Relaxed structures from a DFT study of CO adsorbed on Mo(110), with half a layer of O in threefold hollows (2×1)

They can include metastable forms and reference structures, such as a clean host or a free molecule. Learned potentials proposed many of the starting structures, and made any amorphous part.

A slab (CMo64O9), relaxed in r2SCAN+rVV10 with the first 32 atoms held:
74
Lattice="10.8912 0 0 -3.6304 10.2683 0 0 0 25" pbc="T T F"
Mo 0.908 1.284 5
Mo 3.63 1.284 5
Mo 6.353 1.284 5
Mo 9.076 1.284 5
Mo 0 3.851 5
Mo 2.723 3.851 5
Mo 5.446 3.851 5
Mo 8.168 3.851 5
Mo -0.908 6.418 5
Mo 1.815 6.418 5
Mo 4.538 6.418 5
Mo 7.261 6.418 5
Mo -1.815 8.985 5
Mo 0.908 8.985 5
Mo 3.63 8.985 5
Mo 6.353 8.985 5
Mo 0 0 7.223
Mo 2.723 0 7.223
Mo 5.446 0 7.223
Mo 8.168 0 7.223
Mo -0.908 2.567 7.223
Mo 1.815 2.567 7.223
Mo 4.538 2.567 7.223
Mo 7.261 2.567 7.223
Mo -1.815 5.134 7.223
Mo 0.908 5.134 7.223
Mo 3.63 5.134 7.223
Mo 6.353 5.134 7.223
Mo -2.723 7.701 7.223
Mo 0 7.701 7.223
Mo 2.723 7.701 7.223
Mo 5.446 7.701 7.223
Mo 3.616 1.299 9.422
Mo 9.073 1.289 9.443
Mo 2.705 3.875 9.424
Mo 8.147 3.867 9.426
Mo 1.798 6.433 9.428
Mo 7.242 6.431 9.433
Mo 0.888 8.994 9.421
Mo 6.349 8.993 9.443
Mo 0.918 1.299 9.474
Mo 6.34 1.293 9.473
Mo -0.008 3.865 9.484
Mo 5.439 3.86 9.481
Mo -0.918 6.424 9.485
Mo 4.532 6.426 9.481
Mo -1.833 9.003 9.495
Mo 3.623 8.994 9.478
Mo 5.327 0.076 11.626
Mo 4.436 2.65 11.62
Mo 9.875 2.656 11.617
Mo 3.524 5.207 11.63
Mo 8.967 5.221 11.638
Mo 2.606 7.78 11.619
Mo 8.065 7.77 11.647
Mo 4.489 10.217 11.65
Mo 1.836 2.535 11.676
Mo 7.272 2.543 11.688
Mo 0.922 5.1 11.696
Mo 6.373 5.105 11.696
Mo 0.018 7.668 11.693
Mo 5.469 7.674 11.705
Mo -0.884 10.241 11.686
Mo 10.772 0.091 11.796
O 6.734 0.921 12.801
O 0.421 3.478 12.806
O 5.841 3.485 12.806
O -0.518 6.047 12.812
O 4.925 6.041 12.804
O -1.412 8.611 12.811
O 4.013 8.587 12.805
O 1.474 0.942 12.866
C 9.767 0.607 13.464
O 9.366 0.871 14.518

A slab (CMo64O9), relaxed in r2SCAN+rVV10 with the first 32 atoms held:
74
Lattice="10.8912 0 0 -3.6304 10.2683 0 0 0 25" pbc="T T F"
Mo 0.908 1.284 5
Mo 3.63 1.284 5
Mo 6.353 1.284 5
Mo 9.076 1.284 5
Mo 0 3.851 5
Mo 2.723 3.851 5
Mo 5.446 3.851 5
Mo 8.168 3.851 5
Mo -0.908 6.418 5
Mo 1.815 6.418 5
Mo 4.538 6.418 5
Mo 7.261 6.418 5
Mo -1.815 8.985 5
Mo 0.908 8.985 5
Mo 3.63 8.985 5
Mo 6.353 8.985 5
Mo 0 0 7.223
Mo 2.723 0 7.223
Mo 5.446 0 7.223
Mo 8.168 0 7.223
Mo -0.908 2.567 7.223
Mo 1.815 2.567 7.223
Mo 4.538 2.567 7.223
Mo 7.261 2.567 7.223
Mo -1.815 5.134 7.223
Mo 0.908 5.134 7.223
Mo 3.63 5.134 7.223
Mo 6.353 5.134 7.223
Mo -2.723 7.701 7.223
Mo 0 7.701 7.223
Mo 2.723 7.701 7.223
Mo 5.446 7.701 7.223
Mo 3.626 1.292 9.443
Mo 9.056 1.293 9.421
Mo 2.72 3.856 9.442
Mo 8.154 3.866 9.422
Mo 1.794 6.434 9.426
Mo 7.243 6.442 9.424
Mo 0.889 8.998 9.433
Mo 6.336 9 9.428
Mo 0.901 1.293 9.478
Mo 6.335 1.302 9.495
Mo -0.013 3.86 9.473
Mo 5.456 3.866 9.474
Mo -0.915 6.427 9.481
Mo 4.53 6.432 9.484
Mo -1.821 8.993 9.481
Mo 3.62 8.991 9.485
Mo 5.343 0.069 11.647
Mo 10.774 0.079 11.619
Mo 1.766 2.515 11.65
Mo 9.865 2.644 11.627
Mo 3.522 5.223 11.617
Mo 8.974 5.218 11.62
Mo 2.614 7.788 11.638
Mo 8.062 7.774 11.63
Mo 7.284 2.54 11.686
Mo 0.919 5.111 11.688
Mo 6.374 5.102 11.676
Mo 0.019 7.672 11.696
Mo 5.46 7.667 11.696
Mo -0.884 10.241 11.705
Mo 4.556 10.236 11.693
Mo 4.418 2.659 11.796
O 1.291 0.885 12.805
O 6.756 0.91 12.81
O 0.381 3.489 12.801
O 4.959 6.045 12.806
O -0.512 6.052 12.806
O -1.429 8.608 12.804
O 4.02 8.614 12.812
O 6.013 3.51 12.866
C 3.415 3.175 13.463
O 3.015 3.439 14.517

A slab (CMo64O9), relaxed in r2SCAN+rVV10 with the first 32 atoms held:
74
Lattice="10.8912 0 0 -3.6304 10.2683 0 0 0 25" pbc="T T F"
Mo 0.908 1.284 5
Mo 3.63 1.284 5
Mo 6.353 1.284 5
Mo 9.076 1.284 5
Mo 0 3.851 5
Mo 2.723 3.851 5
Mo 5.446 3.851 5
Mo 8.168 3.851 5
Mo -0.908 6.418 5
Mo 1.815 6.418 5
Mo 4.538 6.418 5
Mo 7.261 6.418 5
Mo -1.815 8.985 5
Mo 0.908 8.985 5
Mo 3.63 8.985 5
Mo 6.353 8.985 5
Mo 0 0 7.223
Mo 2.723 0 7.223
Mo 5.446 0 7.223
Mo 8.168 0 7.223
Mo -0.908 2.567 7.223
Mo 1.815 2.567 7.223
Mo 4.538 2.567 7.223
Mo 7.261 2.567 7.223
Mo -1.815 5.134 7.223
Mo 0.908 5.134 7.223
Mo 3.63 5.134 7.223
Mo 6.353 5.134 7.223
Mo -2.723 7.701 7.223
Mo 0 7.701 7.223
Mo 2.723 7.701 7.223
Mo 5.446 7.701 7.223
Mo 3.618 1.309 9.424
Mo 9.046 1.3 9.428
Mo 5.454 3.842 9.448
Mo 2.696 3.857 9.439
Mo 8.137 3.873 9.44
Mo 1.799 6.427 9.441
Mo 7.248 6.433 9.425
Mo -1.79 9.02 9.446
Mo 0.904 8.993 9.436
Mo 0.895 1.298 9.486
Mo 6.346 1.287 9.485
Mo -0.032 3.865 9.476
Mo -0.921 6.431 9.489
Mo 4.527 6.424 9.487
Mo 3.619 8.995 9.474
Mo 6.345 8.994 9.464
Mo 3.556 5.129 11.543
Mo 5.343 0.028 11.629
Mo 10.783 0.126 11.632
Mo 4.434 2.658 11.623
Mo 9.86 2.678 11.621
Mo 5.355 7.644 11.647
Mo 1.81 2.53 11.695
Mo 7.271 2.548 11.703
Mo 0.905 5.117 11.732
Mo 6.355 5.114 11.714
Mo 8.976 5.236 11.665
Mo -0.055 7.715 11.656
Mo 2.592 7.742 11.709
Mo 8.054 7.819 11.716
Mo 4.549 10.245 11.695
Mo -0.903 10.254 11.67
O 1.303 0.914 12.819
O 6.729 0.92 12.794
O 0.396 3.464 12.823
O 5.812 3.493 12.822
O -0.507 6.067 12.824
O 2.356 6.059 12.839
O 4.07 8.635 12.828
O -1.354 8.676 12.844
C 6.969 6.862 13.052
O 5.918 6.367 13.541

A slab (CMo64O9), relaxed in rev-vdW-DF2 with the first 32 atoms held:
74
Lattice="10.9054 0 0 -3.6351 10.2817 0 0 0 25.0325" pbc="T T F"
Mo 0.909 1.286 5.006
Mo 3.635 1.286 5.006
Mo 6.361 1.286 5.006
Mo 9.088 1.286 5.006
Mo 0 3.856 5.006
Mo 2.727 3.856 5.006
Mo 5.453 3.856 5.006
Mo 8.179 3.856 5.006
Mo -0.909 6.426 5.006
Mo 1.817 6.426 5.006
Mo 4.544 6.426 5.006
Mo 7.27 6.426 5.006
Mo -1.817 8.997 5.006
Mo 0.909 8.997 5.006
Mo 3.635 8.997 5.006
Mo 6.361 8.997 5.006
Mo 0 0 7.232
Mo 2.727 0 7.232
Mo 5.453 0 7.232
Mo 8.179 0 7.232
Mo -0.909 2.57 7.232
Mo 1.817 2.57 7.232
Mo 4.544 2.57 7.232
Mo 7.27 2.57 7.232
Mo -1.817 5.141 7.232
Mo 0.909 5.141 7.232
Mo 3.635 5.141 7.232
Mo 6.361 5.141 7.232
Mo -2.727 7.711 7.232
Mo 0 7.711 7.232
Mo 2.727 7.711 7.232
Mo 5.453 7.711 7.232
Mo 9.066 1.296 9.431
Mo 8.163 3.872 9.434
Mo 1.796 6.444 9.438
Mo 7.25 6.452 9.434
Mo 0.889 9.011 9.445
Mo 6.342 9.012 9.439
Mo 0.9 1.293 9.488
Mo 3.628 1.295 9.453
Mo 6.341 1.304 9.508
Mo -0.012 3.865 9.486
Mo 2.723 3.862 9.454
Mo 5.462 3.87 9.484
Mo -0.917 6.436 9.494
Mo 4.534 6.44 9.495
Mo -1.824 9.006 9.494
Mo 3.623 9.003 9.498
Mo 10.785 0.086 11.632
Mo 9.873 2.654 11.641
Mo 3.524 5.236 11.633
Mo 8.981 5.232 11.634
Mo 8.069 7.791 11.645
Mo 5.346 0.08 11.664
Mo 1.763 2.527 11.664
Mo 7.285 2.55 11.697
Mo 0.914 5.122 11.7
Mo 6.372 5.113 11.685
Mo 0.011 7.688 11.706
Mo 5.459 7.684 11.705
Mo 2.612 7.803 11.654
Mo -0.895 10.26 11.715
Mo 4.553 10.254 11.702
Mo 4.423 2.662 11.805
O 1.294 0.89 12.83
O 6.773 0.914 12.836
O 0.383 3.494 12.825
O -0.509 6.062 12.829
O 4.966 6.057 12.83
O -1.427 8.622 12.829
O 4.03 8.627 12.835
O 6.018 3.519 12.89
C 3.423 3.126 13.502
O 3.038 3.362 14.576

A slab (CMo64O9), relaxed in vdW-DF2 with the first 32 atoms held:
74
Lattice="11.1831 0 0 -3.7277 10.5435 0 0 0 25.67" pbc="T T F"
Mo 0.932 1.318 5.134
Mo 3.727 1.318 5.134
Mo 6.523 1.318 5.134
Mo 9.319 1.318 5.134
Mo 0 3.954 5.134
Mo 2.796 3.954 5.134
Mo 5.592 3.954 5.134
Mo 8.387 3.954 5.134
Mo -0.932 6.59 5.134
Mo 1.864 6.59 5.134
Mo 4.66 6.59 5.134
Mo 7.456 6.59 5.134
Mo -1.864 9.226 5.134
Mo 0.932 9.226 5.134
Mo 3.727 9.226 5.134
Mo 6.523 9.226 5.134
Mo 0 0 7.417
Mo 2.796 0 7.417
Mo 5.592 0 7.417
Mo 8.387 0 7.417
Mo -0.932 2.636 7.417
Mo 1.864 2.636 7.417
Mo 4.66 2.636 7.417
Mo 7.456 2.636 7.417
Mo -1.864 5.272 7.417
Mo 0.932 5.272 7.417
Mo 3.727 5.272 7.417
Mo 6.523 5.272 7.417
Mo -2.796 7.907 7.417
Mo 0 7.907 7.417
Mo 2.796 7.907 7.417
Mo 5.592 7.907 7.417
Mo 0.924 1.324 9.734
Mo 3.717 1.337 9.695
Mo 9.296 1.332 9.675
Mo -0.005 3.96 9.735
Mo 2.797 3.958 9.701
Mo 5.609 3.976 9.717
Mo 8.37 3.973 9.671
Mo -0.937 6.598 9.737
Mo 1.84 6.606 9.68
Mo 4.653 6.602 9.738
Mo 7.438 6.624 9.67
Mo -1.863 9.236 9.736
Mo 0.913 9.238 9.687
Mo 3.713 9.232 9.746
Mo 6.499 9.241 9.677
Mo 6.505 1.34 9.75
Mo 11.035 0.084 11.931
Mo 10.101 2.721 11.939
Mo 3.593 5.359 11.936
Mo 9.193 5.36 11.929
Mo 8.248 7.984 11.939
Mo 5.459 0.087 11.965
Mo 1.834 2.583 11.989
Mo 7.472 2.6 11.996
Mo 0.955 5.226 12.009
Mo 6.548 5.223 11.979
Mo 0.029 7.866 12.015
Mo 5.616 7.865 12.011
Mo 2.66 7.981 11.952
Mo -0.928 10.486 12.005
Mo 4.682 10.497 12.006
Mo 4.473 2.642 12.129
O 1.311 0.893 13.129
O 6.957 0.922 13.139
O 0.396 3.556 13.134
O -0.53 6.196 13.127
O 5.071 6.191 13.117
O -1.475 8.816 13.128
O 4.121 8.825 13.132
O 6.136 3.619 13.167
C 3.823 2.356 14.101
O 3.529 2.241 15.211

A slab (CMo64O9), relaxed in RPBE with the first 32 atoms held:
74
Lattice="10.9969 0 0 -3.6656 10.3679 0 0 0 25.2425" pbc="T T F"
Mo 0.917 1.297 5.048
Mo 3.665 1.297 5.048
Mo 6.415 1.297 5.048
Mo 9.164 1.297 5.048
Mo 0 3.888 5.048
Mo 2.749 3.888 5.048
Mo 5.499 3.888 5.048
Mo 8.247 3.888 5.048
Mo -0.917 6.48 5.048
Mo 1.833 6.48 5.048
Mo 4.582 6.48 5.048
Mo 7.331 6.48 5.048
Mo -1.833 9.072 5.048
Mo 0.917 9.072 5.048
Mo 3.665 9.072 5.048
Mo 6.415 9.072 5.048
Mo 0 0 7.293
Mo 2.749 0 7.293
Mo 5.499 0 7.293
Mo 8.247 0 7.293
Mo -0.917 2.592 7.293
Mo 1.833 2.592 7.293
Mo 4.582 2.592 7.293
Mo 7.331 2.592 7.293
Mo -1.833 5.184 7.293
Mo 0.917 5.184 7.293
Mo 3.665 5.184 7.293
Mo 6.415 5.184 7.293
Mo -2.749 7.776 7.293
Mo 0 7.776 7.293
Mo 2.749 7.776 7.293
Mo 5.499 7.776 7.293
Mo 3.653 1.31 9.535
Mo 9.14 1.309 9.513
Mo 2.748 3.891 9.541
Mo 8.229 3.906 9.512
Mo 1.81 6.495 9.52
Mo 7.314 6.512 9.511
Mo 0.897 9.086 9.529
Mo 6.391 9.086 9.515
Mo 0.906 1.302 9.571
Mo 6.394 1.317 9.588
Mo -0.008 3.894 9.572
Mo 5.513 3.912 9.55
Mo -0.923 6.488 9.574
Mo 4.572 6.491 9.576
Mo -1.836 9.082 9.574
Mo 3.649 9.079 9.582
Mo 10.87 0.087 11.72
Mo 9.95 2.68 11.732
Mo 3.552 5.273 11.732
Mo 9.057 5.274 11.725
Mo 2.632 7.856 11.744
Mo 8.13 7.856 11.734
Mo 5.39 0.089 11.766
Mo 1.787 2.549 11.79
Mo 7.333 2.565 11.793
Mo 0.92 5.149 11.804
Mo 6.42 5.141 11.775
Mo 0.01 7.745 11.808
Mo 5.504 7.74 11.803
Mo -0.925 10.326 11.807
Mo 4.587 10.329 11.799
Mo 4.424 2.615 11.909
O 1.29 0.88 12.938
O 6.853 0.912 12.95
O 0.393 3.506 12.943
O -0.514 6.101 12.937
O 4.995 6.095 12.928
O -1.442 8.677 12.938
O 4.062 8.684 12.94
O 6.05 3.561 12.982
C 3.691 2.415 13.804
O 3.376 2.344 14.921

A slab (Mo64O8), relaxed in RPBE with the first 32 atoms held:
72
Lattice="10.9969 0 0 -3.6656 10.3679 0 0 0 25.2425" pbc="T T F"
Mo 0.917 1.297 5.048
Mo 3.665 1.297 5.048
Mo 6.415 1.297 5.048
Mo 9.164 1.297 5.048
Mo 0 3.888 5.048
Mo 2.749 3.888 5.048
Mo 5.499 3.888 5.048
Mo 8.247 3.888 5.048
Mo -0.917 6.48 5.048
Mo 1.833 6.48 5.048
Mo 4.582 6.48 5.048
Mo 7.331 6.48 5.048
Mo -1.833 9.072 5.048
Mo 0.917 9.072 5.048
Mo 3.665 9.072 5.048
Mo 6.415 9.072 5.048
Mo 0 0 7.293
Mo 2.749 0 7.293
Mo 5.499 0 7.293
Mo 8.247 0 7.293
Mo -0.917 2.592 7.293
Mo 1.833 2.592 7.293
Mo 4.582 2.592 7.293
Mo 7.331 2.592 7.293
Mo -1.833 5.184 7.293
Mo 0.917 5.184 7.293
Mo 3.665 5.184 7.293
Mo 6.415 5.184 7.293
Mo -2.749 7.776 7.293
Mo 0 7.776 7.293
Mo 2.749 7.776 7.293
Mo 5.499 7.776 7.293
Mo 3.644 1.312 9.522
Mo 9.143 1.312 9.523
Mo 2.729 3.903 9.523
Mo 8.227 3.904 9.523
Mo 1.812 6.495 9.522
Mo 7.31 6.496 9.523
Mo 0.896 9.088 9.523
Mo 6.394 9.088 9.522
Mo 0.91 1.304 9.577
Mo 6.409 1.304 9.577
Mo -0.007 3.896 9.576
Mo 5.492 3.896 9.577
Mo -0.922 6.488 9.577
Mo 4.576 6.488 9.577
Mo -1.839 9.08 9.577
Mo 3.66 9.08 9.577
Mo 5.386 0.09 11.738
Mo 10.885 0.088 11.739
Mo 4.471 2.679 11.739
Mo 9.969 2.682 11.738
Mo 3.554 5.274 11.739
Mo 9.052 5.272 11.739
Mo 2.638 7.863 11.739
Mo 8.136 7.866 11.738
Mo 1.845 2.564 11.807
Mo 7.342 2.565 11.806
Mo 0.928 5.156 11.807
Mo 6.426 5.156 11.807
Mo 0.012 7.748 11.807
Mo 5.51 7.749 11.806
Mo -0.906 10.34 11.806
Mo 4.593 10.34 11.807
O 1.324 0.921 12.942
O 6.824 0.921 12.941
O 0.408 3.513 12.941
O 5.904 3.512 12.942
O -0.509 6.104 12.941
O 4.99 6.105 12.941
O -1.424 8.696 12.941
O 4.072 8.697 12.941
